Relaxed structures from a DFT study of one N2 molecule in amorphous HfSiO4

They can include metastable forms, forms that only their symmetry keeps from distorting, and reference structures, such as a clean host or a free molecule. Many lattices were held, and may come from another functional. Learned potentials proposed many of the starting structures, and made any amorphous part.

A cell of the film with one added N2 (18 Hf, 2 N, 72 O and 18 Si atoms), relaxed in r2SCAN+rVV10:
110
Lattice="11.5174 -0.1137 0.3405 -0.1137 11.4599 0.1998 0.3405 0.1998 11.2879" pbc="T T T"
O 0.671 8.419 0.954
O 4.407 11.421 1.207
Hf 1.206 1.519 1.288
O 8.557 2.238 1.33
O 9.607 9.013 1.258
O 8.194 11.261 1.266
O 0.96 3.489 1.376
O 11.107 0.35 1.489
Si 8.496 3.905 1.505
Si 10.691 7.786 1.454
O 10.009 4.28 1.904
O 7.483 6.992 1.949
N 4.517 3.064 2.065
O 3.375 9.214 2.085
O 2.49 6.27 2.159
Hf 7.676 9.208 2.194
N 5.331 2.385 2.403
Si 4.416 10.369 2.436
Hf 1.864 8.137 2.481
O 5.869 9.733 2.624
Hf 9.602 0.59 2.694
Si 11.287 3.711 2.74
O 7.505 4.181 2.763
O 2.104 1.003 2.91
O 10.545 7.084 2.91
O 4.979 6.268 3.222
Si 3.414 5.914 3.425
O 10.945 2.259 3.45
Hf 6.893 6.229 3.726
O 8.192 10.687 3.718
O 0.951 9.359 3.754
O 4.064 11.112 3.848
O 11.472 4.836 3.887
O 7.796 8.175 4.071
Si 2.975 0.612 4.194
O 8.674 1.671 4.218
O 3.018 4.585 4.217
Si 10.405 6.049 4.183
O 8.865 5.548 4.38
O 2.873 7.229 4.386
O 10.817 11.318 4.644
Hf 7.88 3.557 4.803
O 6.271 4.704 4.903
Si 0.447 10.36 4.869
Hf 7.295 0.226 5.032
O 3.622 1.857 4.96
O 6.542 2.095 5.368
O 1.77 11.27 5.424
O 10.923 6.763 5.507
Hf 10.587 1.576 5.616
Si 7.581 8.332 5.681
O 0.877 2.333 5.792
O 9.761 3.474 5.845
O 3.941 9.093 5.825
Hf 2.523 3.6 5.866
O 6.702 6.993 5.885
Si 3.174 7.665 5.922
O 6.552 9.599 5.984
O 8.686 0.185 6.343
O 5.23 11.483 6.348
O 11.345 9.417 6.469
O 4.494 3.928 6.599
O 8.832 8.598 6.619
Hf 4.985 1.975 6.744
O 1.763 7.699 6.719
Si 5.049 9.91 6.663
Hf 5.83 5.381 6.841
O 4.056 6.62 6.819
O 7.74 4.334 6.886
O 1.802 4.934 7.041
O 11.063 0.329 7.19
Si 9.298 4.136 7.301
Hf 11.279 7.444 7.301
O 3.056 2.014 7.401
Hf 1.476 0.854 7.479
Hf 9.652 10.236 7.612
O 9.91 5.518 7.9
O 6.276 2.307 8.214
O 9.715 2.873 8.245
O 4.782 9.689 8.223
Hf 2.41 6.284 8.41
O 2.27 10.672 8.357
O 5.981 5.498 8.811
O 0.428 6.561 8.765
O 10.488 8.649 8.768
O 0.559 1.936 8.855
O 2.9 8.1 9.113
Si 3.324 9.631 9.062
O 8.786 10.451 9.363
Si 10.668 2.504 9.545
O 3.472 5.197 9.648
O 4.879 0.961 9.796
Si 5.965 2.153 9.78
O 8.582 7.075 9.86
Hf 10.264 5.764 9.988
Si 5.02 5.049 10.059
O 10.814 3.911 10.331
O 9.82 1.423 10.397
O 5.376 3.504 10.44
Hf 9.303 8.929 10.459
O 3.632 10.165 10.56
O 7.216 1.683 10.691
Si 4.006 0.196 10.912
O 2.654 1.028 11.144
O 5.48 6.013 11.286
Si 8.58 1.307 11.401
Hf 7.274 6.761 11.378
O 8.45 4.987 11.479
O 10.606 7.1 11.459
O 7.526 8.845 11.45

A cell of the film with one added N2 (18 Hf, 2 N, 72 O and 18 Si atoms), relaxed in r2SCAN+rVV10:
110
Lattice="11.5174 -0.1137 0.3405 -0.1137 11.4599 0.1998 0.3405 0.1998 11.2879" pbc="T T T"
O 4.57 -0.006 1.001
O 0.638 8.411 0.987
O 8.218 11.241 1.236
Hf 1.22 1.563 1.316
O 8.567 2.215 1.33
O 0.953 3.526 1.405
O 9.563 8.959 1.354
O 11.137 0.36 1.509
Si 8.478 3.881 1.517
Si 10.663 7.755 1.489
O 9.984 4.265 1.945
O 7.467 6.958 1.942
O 3.32 9.29 2.064
O 2.487 6.282 2.163
Hf 7.645 9.183 2.184
Si 4.411 10.396 2.427
Hf 1.863 8.149 2.485
O 5.832 9.702 2.615
Hf 9.603 0.567 2.693
Si 11.271 3.704 2.769
O 7.468 4.134 2.765
O 2.121 1.024 2.92
O 10.55 7.024 2.925
O 4.966 6.265 3.224
Si 3.404 5.916 3.431
O 10.956 2.235 3.456
Hf 6.874 6.209 3.72
O 8.156 10.688 3.704
O 0.947 9.345 3.77
O 4.089 11.14 3.849
O 11.456 4.801 3.94
O 7.763 8.158 4.045
Si 2.99 0.628 4.199
O 8.677 1.663 4.21
O 3.004 4.579 4.204
Si 10.389 6.018 4.205
O 8.846 5.523 4.382
O 2.878 7.234 4.397
O 10.807 11.296 4.647
Hf 7.872 3.549 4.807
O 6.265 4.698 4.917
Si 0.448 10.352 4.879
Hf 7.286 0.224 5.032
O 3.627 1.87 4.975
O 6.527 2.09 5.354
O 1.771 11.277 5.414
O 10.898 6.753 5.516
Hf 10.577 1.56 5.614
Si 7.546 8.339 5.647
O 0.877 2.329 5.79
O 3.929 9.115 5.837
O 9.751 3.451 5.859
Hf 2.514 3.622 5.872
O 6.68 6.999 5.878
Si 3.181 7.677 5.931
O 6.526 9.611 5.948
O 8.687 0.194 6.335
O 5.226 11.497 6.387
O 11.356 9.404 6.481
O 4.483 3.952 6.599
O 8.807 8.629 6.551
O 1.776 7.712 6.735
Si 5.046 9.92 6.674
Hf 4.98 1.997 6.75
O 4.066 6.641 6.836
O 7.745 4.352 6.888
Hf 5.835 5.388 6.853
O 1.802 4.972 7.036
O 11.063 0.313 7.185
Si 9.297 4.133 7.309
Hf 11.295 7.408 7.303
Hf 1.489 0.867 7.428
O 3.053 2.049 7.407
Hf 9.64 10.21 7.575
O 9.939 5.504 7.9
O 6.282 2.368 8.205
O 4.829 9.661 8.239
O 9.687 2.878 8.272
O 2.352 10.686 8.252
Hf 2.425 6.309 8.424
O 10.404 8.57 8.702
O 0.569 1.965 8.802
O 5.987 5.497 8.825
O 0.446 6.566 8.789
Si 3.355 9.658 9.047
O 2.899 8.134 9.138
O 8.753 10.419 9.321
Si 10.682 2.514 9.538
O 3.476 5.194 9.647
O 4.925 0.973 9.775
Si 5.997 2.181 9.772
O 8.586 7.046 9.866
Hf 10.272 5.764 9.995
Si 5.021 5.048 10.07
O 10.829 3.911 10.34
N 0.671 10.942 10.344
O 9.871 1.409 10.403
Hf 9.299 8.929 10.445
O 5.391 3.507 10.468
O 3.59 10.247 10.543
O 7.267 1.698 10.649
N 11.281 10.194 10.631
Si 4.039 0.261 10.915
O 2.74 1.163 11.191
O 5.466 6.019 11.294
Si 8.61 1.297 11.384
Hf 7.272 6.741 11.371
O 7.524 8.827 11.445
O 8.448 4.963 11.488
O 10.604 7.102 11.465

A cell of the film with one added N2 (18 Hf, 2 N, 72 O and 18 Si atoms), relaxed in r2SCAN+rVV10:
110
Lattice="11.5174 -0.1137 0.3405 -0.1137 11.4599 0.1998 0.3405 0.1998 11.2879" pbc="T T T"
O 0.669 8.345 0.948
Hf 1.244 1.505 1.231
O 4.503 11.352 1.204
O 8.528 2.216 1.294
O 9.633 8.974 1.266
O 8.191 11.224 1.305
O 11.076 0.482 1.455
Si 8.496 3.873 1.505
Si 10.686 7.715 1.457
O 1.017 3.467 1.624
O 10.017 4.196 1.942
O 7.495 6.981 1.972
O 2.487 6.239 2.13
O 3.382 9.192 2.086
Hf 7.7 9.178 2.224
Hf 1.867 8.112 2.471
Si 4.446 10.323 2.454
Hf 9.603 0.564 2.734
O 7.461 4.143 2.733
O 5.883 9.668 2.697
O 2.064 0.954 2.891
Si 11.259 3.665 2.866
O 10.526 7.042 2.929
O 4.955 6.269 3.217
Si 3.397 5.877 3.405
O 10.859 2.237 3.573
Hf 6.866 6.212 3.733
O 0.93 9.341 3.727
O 8.215 10.627 3.745
O 4.065 11.103 3.837
O 11.423 4.82 3.981
O 7.824 8.128 4.098
Si 2.952 0.583 4.168
O 8.567 1.627 4.164
O 3.019 4.54 4.19
Si 10.348 6.031 4.216
O 8.812 5.507 4.37
O 2.818 7.181 4.366
O 10.792 11.3 4.641
Hf 7.815 3.507 4.766
Si 0.425 10.341 4.846
O 3.591 1.822 4.949
O 6.223 4.688 4.898
Hf 7.264 0.179 5.019
O 6.468 2.041 5.325
O 1.755 11.237 5.41
O 10.822 6.755 5.551
Hf 10.551 1.562 5.659
Si 7.585 8.285 5.701
O 0.85 2.297 5.813
O 9.701 3.443 5.799
Hf 2.51 3.554 5.84
O 3.921 9.054 5.764
O 6.694 6.953 5.898
Si 3.151 7.629 5.89
O 6.547 9.555 5.966
O 8.666 0.188 6.329
O 11.322 9.397 6.442
O 5.198 11.424 6.354
O 4.477 3.879 6.611
Si 5.033 9.843 6.627
Hf 4.959 1.923 6.738
O 1.744 7.662 6.707
O 8.817 8.557 6.665
O 7.662 4.189 6.841
Hf 5.807 5.341 6.841
O 4.038 6.593 6.784
O 1.788 4.897 7.005
O 11.061 0.266 7.192
Si 9.217 4.029 7.28
Hf 11.253 7.477 7.304
O 3.023 1.981 7.4
Hf 1.473 0.782 7.47
Hf 9.611 10.228 7.614
O 9.776 5.391 7.939
O 9.7 2.702 8.124
O 6.248 2.189 8.221
O 4.781 9.546 8.172
Hf 2.37 6.247 8.369
O 2.323 10.643 8.381
O 0.345 6.525 8.707
O 6.299 5.457 8.778
O 10.532 8.72 8.787
O 0.5 1.828 8.851
O 2.816 8.058 9.111
Si 3.351 9.552 9.053
O 8.713 10.416 9.346
O 3.787 5.313 9.35
Si 10.585 2.38 9.486
Si 5.936 2.099 9.793
O 4.764 0.997 9.851
O 8.617 7.112 9.854
N 1.774 4.223 9.958
Si 5.24 5.069 9.955
Hf 10.203 5.705 9.969
O 10.67 3.806 10.248
O 9.739 1.318 10.356
O 5.438 3.514 10.405
Hf 9.33 8.949 10.464
O 3.808 10.033 10.529
N 1.972 3.314 10.562
O 7.158 1.58 10.713
Si 3.932 11.516 11.142
O 2.603 0.663 11.239
O 5.553 6.026 11.226
Si 8.541 1.252 11.415
Hf 7.33 6.781 11.387
O 8.488 4.995 11.488
O 10.605 7.015 11.475
O 7.555 8.851 11.476

A cell of the film with one added N2 (18 Hf, 2 N, 72 O and 18 Si atoms), relaxed in r2SCAN+rVV10:
110
Lattice="11.5174 -0.1137 0.3405 -0.1137 11.4599 0.1998 0.3405 0.1998 11.2879" pbc="T T T"
O 4.597 0.038 0.997
O 0.654 8.442 0.988
O 8.232 11.282 1.232
Hf 1.239 1.601 1.306
O 8.587 2.256 1.325
O 9.58 8.999 1.349
O 0.972 3.563 1.401
O 11.152 0.403 1.503
Si 8.498 3.922 1.513
Si 10.677 7.791 1.489
O 10.004 4.304 1.94
O 7.486 6.999 1.938
O 3.332 9.342 2.056
O 2.509 6.325 2.161
Hf 7.662 9.224 2.179
Si 4.43 10.44 2.423
Hf 1.883 8.193 2.483
O 5.847 9.738 2.613
Hf 9.62 0.608 2.69
Si 11.291 3.743 2.766
O 7.488 4.176 2.761
O 2.137 1.064 2.914
O 10.557 7.066 2.927
O 4.987 6.312 3.224
Si 3.424 5.963 3.431
O 10.974 2.277 3.456
Hf 6.895 6.25 3.717
O 8.172 10.729 3.7
O 0.963 9.387 3.764
O 4.108 11.185 3.845
O 11.476 4.843 3.934
O 7.78 8.199 4.041
Si 3.007 0.671 4.193
O 8.693 1.704 4.204
O 3.025 4.629 4.21
Si 10.407 6.057 4.205
O 8.864 5.562 4.382
O 2.897 7.282 4.393
O 10.823 11.337 4.642
Hf 7.889 3.589 4.803
O 6.283 4.739 4.913
Si 0.465 10.394 4.874
Hf 7.302 0.266 5.027
O 3.642 1.914 4.969
O 6.543 2.132 5.348
O 1.788 11.32 5.409
O 10.918 6.79 5.516
Hf 10.598 1.604 5.609
Si 7.565 8.38 5.644
O 0.895 2.373 5.788
O 3.945 9.159 5.836
O 9.769 3.494 5.853
Hf 2.532 3.665 5.872
O 6.701 7.04 5.878
Si 3.199 7.72 5.929
O 6.544 9.652 5.944
O 5.357 0.079 6.183
O 8.702 0.236 6.33
O 8.827 8.671 6.546
O 11.374 9.445 6.476
O 4.5 3.993 6.599
Hf 4.998 2.039 6.745
O 1.793 7.753 6.734
Si 5.065 9.962 6.671
Hf 5.853 5.428 6.849
O 4.083 6.682 6.832
O 7.763 4.389 6.886
O 1.818 5.013 7.038
O 11.082 0.354 7.179
Si 9.316 4.17 7.306
Hf 11.312 7.45 7.302
Hf 1.508 0.904 7.424
O 3.07 2.089 7.403
Hf 9.657 10.252 7.57
O 9.956 5.541 7.899
O 6.301 2.409 8.198
O 4.849 9.702 8.235
O 9.716 2.911 8.261
O 2.37 10.728 8.258
Hf 2.442 6.351 8.422
O 10.424 8.616 8.698
O 0.589 1.988 8.808
O 6.006 5.541 8.821
O 0.462 6.609 8.788
Si 3.377 9.699 9.048
O 2.919 8.176 9.137
O 8.764 10.459 9.313
Si 10.703 2.547 9.534
O 3.496 5.238 9.644
O 4.947 1.014 9.769
Si 6.016 2.224 9.766
O 8.608 7.088 9.864
Hf 10.29 5.801 9.994
Si 5.041 5.091 10.066
O 10.849 3.946 10.333
O 9.887 1.444 10.398
Hf 9.316 8.973 10.439
N 0.719 10.93 10.386
O 5.408 3.549 10.461
O 3.622 10.285 10.542
O 7.286 1.745 10.644
N 11.298 10.231 10.638
Si 4.065 0.301 10.911
O 2.764 1.2 11.185
O 5.487 6.06 11.291
Si 8.627 1.338 11.381
Hf 7.293 6.782 11.367
O 7.541 8.868 11.441
O 8.468 5.004 11.483
O 10.62 7.136 11.466

A cell of the film with one added N2 (18 Hf, 2 N, 72 O and 18 Si atoms), relaxed in r2SCAN+rVV10:
110
Lattice="11.6699 0.1349 -0.0654 0.1347 11.7919 0.1123 -0.0658 0.1134 11.0228" pbc="T T T"
Si 9.71 0.131 0.222
N 2.225 11.25 0.151
O 2.834 3.03 0.348
O 7.579 3.062 0.287
O 3.232 7.412 0.307
Hf 6.438 11.045 0.478
N 2.705 10.344 0.578
Hf 5.729 2.388 0.663
O 10.354 10.45 0.746
O 1.733 5.294 0.809
Hf 9.273 8.816 1.04
Hf 10.209 3.221 1.158
O 9.821 1.268 1.339
O 9.963 5.221 1.305
O 0.458 3.069 1.487
Si 1.883 3.811 1.47
Si 6.691 6.203 1.463
O 5.245 9.686 1.486
O 7.756 7.441 1.706
O 7.796 10.022 1.813
O 4.968 3.71 1.894
Hf 3.816 8.357 1.926
O 6.176 0.901 2.035
O 5.419 7.013 2.08
O 10.477 7.754 2.146
O 7.175 4.999 2.442
Si 10.426 6.193 2.495
O 2.137 8.818 2.837
O 2.623 3.843 2.905
Hf 6.616 8.748 2.934
O 9.239 3.278 3.029
O 0.178 5.58 3.175
Si 4.219 3.866 3.336
Si 8.307 4.582 3.476
O 9.287 5.89 3.717
O 4.762 8.376 3.92
Hf 5.694 0.888 3.986
O 3.334 10.873 3.959
O 4.659 2.533 4.146
Si 2.071 9.867 4.052
O 4.594 5.175 4.206
O 0.53 10.319 4.234
O 6.262 10.563 4.169
O 8.027 8.721 4.371
O 7.512 0.944 4.741
Si 0.529 6.007 4.703
O 7.766 3.824 4.809
O 1.883 6.879 4.774
O 9.994 11.849 4.837
Hf 9.237 2.15 4.934
O 11.143 2.597 5.037
O 11.026 7.086 5.184
Hf 8.222 10.659 5.155
Si 11.101 10.707 5.34
O 7.311 6.327 5.372
Hf 4.634 9.939 5.378
O 0.884 4.684 5.53
O 2.618 9.172 5.534
Hf 5.294 6.468 5.551
O 4.747 0.224 5.721
Hf 9.15 7.407 5.687
O 9.965 9.546 5.65
Si 0.477 3.25 6.095
Si 2.361 7.628 6.116
O 5.805 8.451 6.181
O 1.813 2.33 6.339
O 3.692 6.968 6.649
O 8.996 2.975 6.75
Hf 7.796 4.699 6.719
O 0.269 10.843 6.733
O 9.303 5.824 6.879
O 7.515 10.638 6.951
O 5.778 5.237 7.154
O 1.284 7.755 7.27
Si 4.686 0.167 7.369
O 9.646 0.578 7.494
O 11.485 3.588 7.494
O 4.714 10.302 7.548
O 8.221 8.19 7.67
Si 2.035 1.765 7.837
O 3.267 0.727 7.894
O 6.005 0.796 8.002
Hf 6.298 9.004 8.065
O 10.684 7.822 8.329
O 0.652 1.093 8.406
Hf 10.281 2.307 8.356
Hf 11.386 11.204 8.54
Hf 7.957 11.847 8.632
Si 0.582 7.968 8.687
O 2.483 3.031 8.765
Si 9.339 8.57 8.804
O 9.556 10.197 8.82
O 7.49 4.569 8.906
O 8.156 2.062 8.957
O 5.552 7.46 8.973
Hf 5.6 5.537 9.213
O 0.721 9.474 9.246
O 6.702 10.305 9.626
O 1.145 6.872 9.729
Si 8.129 3.403 9.846
O 3.344 5.344 9.813
O 10.502 0.736 9.933
O 4.946 3.504 9.893
Si 3.328 3.658 9.945
O 9.772 3.538 10.091
O 8.922 8.143 10.293
Si 2.305 6.351 10.693
O 5.115 0.827 10.752
O 8.213 11.918 10.814
O 6.37 5.787 11.019

A cell of the film with one added N2 (18 Hf, 2 N, 72 O and 18 Si atoms), relaxed in r2SCAN+rVV10:
110
Lattice="11.6699 0.1349 -0.0654 0.1347 11.7919 0.1123 -0.0658 0.1134 11.0228" pbc="T T T"
Si 9.658 0.12 0.234
O 2.854 3.015 0.34
O 7.522 3.016 0.276
O 3.203 7.344 0.38
Hf 6.372 10.992 0.482
Hf 5.688 2.331 0.673
O 1.648 5.243 0.707
O 10.306 10.444 0.768
Hf 9.273 8.786 1.04
Hf 10.207 3.193 1.156
O 9.79 1.254 1.348
O 9.995 5.198 1.295
Si 1.864 3.794 1.43
O 0.461 3.015 1.472
Si 6.736 6.163 1.487
O 5.169 9.595 1.493
O 7.787 7.409 1.723
O 7.742 9.971 1.792
O 4.985 3.705 1.895
O 6.127 0.819 2.027
Hf 3.834 8.235 2.007
O 10.51 7.734 2.126
O 5.474 6.933 2.171
O 7.225 4.941 2.422
Si 10.459 6.172 2.479
O 2.237 9.11 2.731
O 2.614 3.902 2.855
O 9.261 3.258 3.033
Hf 6.641 8.711 2.958
O 0.209 5.559 3.167
Si 4.2 3.824 3.318
Si 8.345 4.567 3.48
O 9.326 5.876 3.705
Hf 5.568 0.755 3.958
O 4.542 2.415 4.047
O 4.757 8.293 3.989
Si 2.162 10.111 3.989
O 3.497 11.038 3.995
O 0.611 10.54 4.203
O 6.259 10.476 4.191
O 4.603 5.071 4.277
O 8.085 8.718 4.345
O 7.438 0.914 4.693
Si 0.563 5.992 4.694
O 1.891 6.927 4.698
O 7.777 3.823 4.805
O 9.979 11.884 4.832
Hf 9.193 2.138 4.946
O 11.095 2.642 5.045
O 11.054 7.053 5.192
Hf 8.227 10.664 5.162
O 7.324 6.323 5.273
Si 11.134 10.774 5.304
O 2.602 9.291 5.437
O 0.943 4.68 5.536
Hf 5.318 6.528 5.468
Hf 4.669 9.867 5.467
O 10.026 9.571 5.575
Hf 9.176 7.397 5.662
O 4.818 0.138 5.824
Si 2.352 7.744 6.011
Si 0.457 3.256 6.104
O 5.955 8.468 6.185
O 1.757 2.281 6.348
O 3.736 7.189 6.532
N 4.669 2.897 6.698
N 5.774 3.003 6.728
Hf 7.76 4.711 6.705
O 0.27 10.88 6.726
O 8.969 2.978 6.762
O 9.282 5.816 6.855
O 7.546 10.632 6.969
O 5.824 5.495 7.192
O 1.299 7.836 7.188
O 9.641 0.575 7.486
O 11.466 3.602 7.502
O 4.687 10.196 7.617
Si 4.798 11.854 7.574
O 8.254 8.163 7.683
Si 2.019 1.729 7.846
O 3.224 0.652 7.904
O 5.968 0.663 8.145
Hf 6.329 8.949 8.114
Hf 10.246 2.313 8.348
O 10.728 7.829 8.291
O 0.632 1.103 8.458
Hf 11.383 11.214 8.537
Si 0.625 8.005 8.629
Hf 7.972 11.805 8.666
O 2.503 3.003 8.752
Si 9.38 8.546 8.804
O 9.569 10.177 8.836
O 8.119 2.033 8.943
O 7.452 4.538 8.895
O 5.503 7.497 9.085
O 0.747 9.497 9.22
Hf 5.602 5.567 9.25
O 1.221 6.897 9.635
O 6.734 10.228 9.666
Si 8.081 3.367 9.841
O 3.361 5.328 9.804
O 10.432 0.715 9.929
O 4.959 3.491 9.886
Si 3.343 3.638 9.932
O 9.724 3.513 10.096
O 8.986 8.095 10.294
Si 2.295 6.329 10.661
O 5.047 0.778 10.765
O 8.154 11.909 10.847
O 6.406 5.793 11.033

A cell of the film with one added N2 (18 Hf, 2 N, 72 O and 18 Si atoms), relaxed in r2SCAN+rVV10:
110
Lattice="11.6699 0.1349 -0.0654 0.1347 11.7919 0.1123 -0.0658 0.1134 11.0228" pbc="T T T"
O 3.232 7.401 0.292
O 7.427 3.005 0.395
Si 9.821 11.809 0.357
O 3.141 3.069 0.53
Hf 6.39 11.084 0.481
O 1.71 5.242 0.658
O 10.256 10.313 0.758
Hf 5.599 2.428 0.929
Hf 9.178 8.65 1.028
Hf 10.348 3.09 1.321
O 9.866 1.157 1.359
O 10.009 5.069 1.398
O 5.158 9.687 1.418
O 0.633 3.022 1.513
Si 1.994 3.87 1.471
O 5.103 4.576 1.622
Si 6.538 5.944 1.585
O 7.713 9.914 1.721
O 7.705 7.284 1.839
Hf 3.84 8.306 1.932
O 6.37 0.756 1.99
O 10.49 7.641 2.077
O 5.4 6.986 2.177
Si 10.469 6.112 2.523
O 7.287 4.847 2.566
O 2.146 8.86 2.753
O 2.788 4.127 2.859
Hf 6.623 8.682 2.91
O 4.984 2.624 3.123
Si 4.417 4.199 3.069
O 9.381 3.168 3.194
O 0.238 5.522 3.206
N 1.074 1.234 3.563
Si 8.441 4.486 3.588
N 2.12 1.516 3.816
O 9.375 5.83 3.793
Hf 5.825 0.909 3.908
O 4.761 8.466 3.888
Si 2.071 9.822 4.033
O 3.297 10.877 3.98
O 6.294 10.631 4.14
O 0.521 10.219 4.242
O 4.795 5.098 4.331
O 8.035 8.747 4.364
Si 0.549 6.06 4.71
O 1.96 6.842 4.741
O 7.561 0.981 4.769
O 10.036 11.846 4.853
O 7.9 3.805 4.966
O 11.075 7.232 5.066
Hf 8.25 10.666 5.147
Hf 9.315 2.108 5.201
O 11.172 2.672 5.332
Hf 4.645 10.008 5.303
Si 11.124 10.686 5.349
O 7.378 6.349 5.454
O 2.663 9.133 5.5
O 4.752 0.423 5.612
O 0.762 4.838 5.721
Hf 5.376 6.444 5.705
Hf 9.201 7.435 5.662
O 9.967 9.558 5.695
Si 2.402 7.603 6.099
O 5.761 8.466 6.163
Si 0.46 3.415 6.363
O 1.852 2.568 6.542
O 3.688 6.907 6.692
O 0.303 10.879 6.718
Hf 7.921 4.758 6.848
O 9.443 5.885 6.88
O 7.527 10.673 6.93
O 9.046 3.042 6.966
O 1.261 7.782 7.189
Si 4.72 0.278 7.27
O 5.878 5.228 7.251
O 4.758 10.414 7.418
O 9.654 0.657 7.469
O 8.218 8.219 7.627
O 3.304 0.796 7.842
O 11.502 3.689 7.782
O 6.037 0.885 7.93
Si 2.062 1.809 7.953
Hf 6.296 9.051 8.031
O 10.696 7.853 8.331
O 0.675 1.092 8.453
Hf 10.293 2.316 8.521
Hf 11.398 11.2 8.523
Si 0.606 7.987 8.633
Hf 7.943 11.875 8.642
Si 9.331 8.587 8.771
O 9.556 10.214 8.786
O 5.584 7.492 8.938
O 2.499 2.953 9.027
O 7.589 4.554 9.014
O 8.167 2.036 9.078
O 0.758 9.488 9.203
Hf 5.709 5.57 9.317
O 1.219 6.874 9.622
O 6.632 10.39 9.566
O 3.436 5.342 9.813
O 10.5 0.645 9.962
Si 8.091 3.352 10.009
O 5.079 3.539 9.963
Si 3.477 3.669 10.033
O 8.852 8.123 10.229
O 9.742 3.43 10.309
Si 2.344 6.35 10.617
O 8.198 11.863 10.816
O 5.067 0.959 10.873
O 6.573 5.898 11.023

A cell of the film with one added N2 (18 Hf, 2 N, 72 O and 18 Si atoms), relaxed in r2SCAN+rVV10:
110
Lattice="11.6699 0.1349 -0.0654 0.1347 11.7919 0.1123 -0.0658 0.1134 11.0228" pbc="T T T"
O 7.34 2.963 0.33
Si 9.747 11.788 0.338
O 3.095 7.301 0.354
O 3.085 3.003 0.463
Hf 6.321 11.049 0.463
O 1.583 5.109 0.568
O 10.189 10.29 0.728
Hf 5.514 2.383 0.875
Hf 9.128 8.617 0.981
Hf 10.299 3.048 1.259
O 10.015 5.035 1.327
O 9.786 1.126 1.353
Si 1.922 3.771 1.422
O 5.083 9.64 1.407
O 0.586 2.888 1.529
O 5.04 4.556 1.539
Si 6.485 5.933 1.511
O 7.653 9.887 1.676
O 7.653 7.268 1.777
Hf 3.761 8.265 1.931
O 6.25 0.717 1.98
O 10.456 7.617 2.016
O 5.354 6.966 2.125
O 7.232 4.836 2.485
Si 10.452 6.084 2.454
O 2.105 8.948 2.728
O 2.722 4.085 2.794
Hf 6.57 8.66 2.861
O 4.876 2.593 3.03
Si 4.353 4.186 2.983
O 9.3 3.159 3.11
O 0.218 5.51 3.149
Si 8.382 4.492 3.512
O 9.346 5.81 3.709
Hf 5.7 0.89 3.905
O 4.707 8.377 3.899
Si 2.029 9.934 3.991
O 3.281 10.955 3.964
O 6.217 10.598 4.106
O 4.74 5.102 4.236
O 0.482 10.349 4.201
O 7.996 8.736 4.298
O 7.469 0.962 4.709
Si 0.524 6.012 4.666
O 1.917 6.832 4.692
O 9.948 11.846 4.834
O 7.839 3.811 4.888
O 11.045 7.17 5.047
Hf 9.233 2.109 5.082
Hf 8.171 10.65 5.11
O 11.117 2.617 5.176
O 7.357 6.341 5.33
Hf 4.596 9.956 5.308
Si 11.061 10.704 5.316
O 2.583 9.171 5.441
O 4.704 0.269 5.647
O 0.767 4.753 5.629
Hf 5.355 6.514 5.557
Hf 9.165 7.427 5.598
O 9.922 9.543 5.613
N 5.109 2.786 5.8
Si 2.358 7.627 6.029
O 5.807 8.48 6.122
Si 0.407 3.321 6.239
O 1.77 2.431 6.458
N 4.502 3.208 6.63
O 3.69 6.982 6.581
O 0.222 10.84 6.71
Hf 7.869 4.753 6.773
O 9.388 5.866 6.82
O 8.973 2.996 6.872
O 7.476 10.648 6.904
O 5.881 5.375 7.187
O 1.254 7.758 7.161
Si 4.636 0.157 7.31
O 9.599 0.598 7.474
O 4.664 10.299 7.454
O 11.43 3.607 7.65
O 8.169 8.174 7.599
O 3.219 0.718 7.839
Si 1.981 1.748 7.911
O 5.944 0.786 7.964
Hf 6.246 8.991 8.039
O 10.66 7.836 8.249
O 0.6 1.054 8.446
Hf 10.214 2.276 8.457
Hf 11.332 11.164 8.521
Si 0.566 7.961 8.59
Hf 7.888 11.822 8.623
Si 9.292 8.538 8.731
O 9.495 10.167 8.777
O 2.422 2.929 8.948
O 7.509 4.505 8.937
O 8.092 2.001 9.008
O 5.466 7.487 8.967
O 0.711 9.453 9.182
Hf 5.64 5.552 9.258
O 1.146 6.839 9.592
O 6.597 10.321 9.565
O 3.356 5.31 9.776
O 10.428 0.626 9.949
Si 8.01 3.312 9.947
O 5.005 3.513 9.881
Si 3.403 3.633 9.965
O 8.843 8.05 10.192
O 9.663 3.391 10.254
Si 2.24 6.277 10.599
O 5.003 0.913 10.819
O 8.123 11.851 10.799
O 6.536 5.877 10.952
